Relaxed crystal structures

Pu2O2S (P-3m1), relaxed in r2SCAN:
{"group": "P-3m1", "cell": {"a": 3.917, "c": 6.786}, "sites": [["Pu", "2d", "1/3", "2/3", 0.2791], ["O", "2d", "1/3", "2/3", 0.6252], ["S", "1a", 0, 0, 0]]}

La2O2S (P-3m1), no spin, relaxed in r2SCAN:
{"group": "P-3m1", "cell": {"a": 4.059, "c": 6.962}, "sites": [["La", "2d", "1/3", "2/3", 0.2807], ["O", "2d", "1/3", "2/3", 0.6277], ["S", "1a", 0, 0, 0]]}

Li2MnO2 (P-3m1), relaxed in r2SCAN:
{"group": "P-3m1", "cell": {"a": 3.156, "c": 5.263}, "sites": [["Li", "2d", "1/3", "2/3", 0.6307], ["O", "2d", "1/3", "2/3", 0.2475], ["Mn", "1a", 0, 0, 0]]}

Li2VO2 (P-3m1), relaxed in r2SCAN:
{"group": "P-3m1", "cell": {"a": 3.089, "c": 5.222}, "sites": [["Li", "2d", "1/3", "2/3", 0.6339], ["O", "2d", "1/3", "2/3", 0.2432], ["V", "1a", 0, 0, 0]]}

ZrTi2O2 (Cmmm), relaxed in r2SCAN:
{"group": "Cmmm", "cell": {"a": 4.971, "b": 8.106, "c": 3.038}, "sites": [["Zr", "2a", 0, 0, 0], ["Ti", "4j", 0, 0.3366, 0.5], ["O", "4e", 0.25, 0.25, 0]]}

HfTi2O2 (Cmmm), relaxed in r2SCAN:
{"group": "Cmmm", "cell": {"a": 4.94, "b": 8.056, "c": 3.033}, "sites": [["Hf", "2a", 0, 0, 0], ["Ti", "4j", 0, 0.3379, 0.5], ["O", "4e", 0.25, 0.25, 0]]}

PaTi2O2 (Cmmm), relaxed in r2SCAN:
{"group": "Cmmm", "cell": {"a": 5.179, "b": 8.38, "c": 3.05}, "sites": [["Pa", "2a", 0, 0, 0], ["Ti", "4j", 0, 0.3397, 0.5], ["O", "4e", 0.25, 0.25, 0]]}

MgTi2O2 (R-3m), relaxed in r2SCAN:
{"group": "R-3m", "cell": {"a": 2.941, "c": 22.016}, "sites": [["Mg", "3a", 0, 0, 0], ["Ti", "6c", 0, 0, 0.2159], ["O", "6c", 0, 0, 0.3877]]}

Li2ZnO2 (P-4m2), relaxed in r2SCAN:
{"group": "P-4m2", "cell": {"a": 3.154, "c": 4.73}, "sites": [["Zn", "1a", 0, 0, 0], ["Li", "1c", 0.5, 0.5, 0.5], ["Li", "1d", 0, 0, 0.5], ["O", "2g", 0, 0.5, 0.2675]]}

HfZr2O2 (Amm2), relaxed in r2SCAN:
{"group": "Amm2", "cell": {"a": 3.179, "b": 9.078, "c": 5.206}, "sites": [["Hf", "2a", 0, 0, 0], ["Zr", "4e", 0.5, 0.3346, -0.0177], ["O", "4d", 0, 0.2089, 0.1856]]}

CaHf2O2 (R-3m), relaxed in r2SCAN:
{"group": "R-3m", "cell": {"a": 3.231, "c": 24.053}, "sites": [["Ca", "3a", 0, 0, 0], ["Hf", "6c", 0, 0, 0.2159], ["O", "6c", 0, 0, 0.3925]]}

LiTi2O2 (R-3m), relaxed in r2SCAN:
{"group": "R-3m", "cell": {"a": 2.946, "c": 21.447}, "sites": [["Li", "3a", 0, 0, 0], ["Ti", "6c", 0, 0, 0.2204], ["O", "6c", 0, 0, 0.394]]}

NaTi2O2 (R-3m), relaxed in r2SCAN:
{"group": "R-3m", "cell": {"a": 2.993, "c": 23.097}, "sites": [["Na", "3a", 0, 0, 0], ["Ti", "6c", 0, 0, 0.2165], ["O", "6c", 0, 0, 0.4025]]}
